Relaxed point defects in InTe2 (Cmcm)

Each is one defect in a periodic cell, named by the atoms that it adds and removes. Nearby atoms may have rearranged, and its site needn't be the most stable one. Unless it was free, the lattice is the bulk crystal's, which may come from another functional.

One Te vacancy (In16Te31), relaxed in r2SCAN+rVV10:
47
Lattice="8.5364 0 -5.9426 0 0 -11.8851 0 14.565 -23.7703" pbc="T T T"
Te 6.422 14.314 -37.14
Te 4.4 11.823 -34.17
Te 6.386 10.085 -31.202
In 0 12.143 -31.18
In 4.268 12.205 -31.198
Te 2.115 14.314 -31.198
Te 6.422 14.314 -31.199
In 2.107 9.561 -28.227
In 6.153 9.841 -28.227
Te 0 11.648 -28.227
Te 4.136 11.823 -28.227
Te 4.268 7.064 -25.256
Te 2.15 10.085 -25.26
Te 6.386 10.085 -25.252
In 0 12.143 -25.274
In 4.268 12.205 -25.256
Te 2.115 14.314 -25.257
Te 6.378 4.472 -22.285
Te 4.158 7.51 -22.285
In 6.43 9.561 -22.285
In 2.383 9.841 -22.285
Te 0 11.528 -22.285
Te 0 7.012 -19.352
Te 4.268 2.889 -19.313
In 2.075 4.938 -19.306
In 6.462 4.938 -19.32
Te 4.268 7.064 -19.313
Te 2.15 10.085 -19.309
Te 6.399 0.222 -16.342
In 4.297 2.413 -16.342
Te 2.159 4.472 -16.342
Te 6.463 4.471 -16.342
Te 0 7.348 -16.342
Te 4.379 7.51 -16.342
Te 0 2.796 -13.374
Te 4.268 2.889 -13.371
In 2.075 4.938 -13.378
In 6.462 4.938 -13.364
Te 0 7.012 -13.332
Te 2.137 0.222 -10.399
Te 6.42 0.273 -10.399
In 0 2.36 -10.399
In 4.24 2.413 -10.399
Te 2.073 4.471 -10.399
Te 0 2.796 -7.425
Te 2.117 0.273 -4.457
In 0 2.413 -4.457
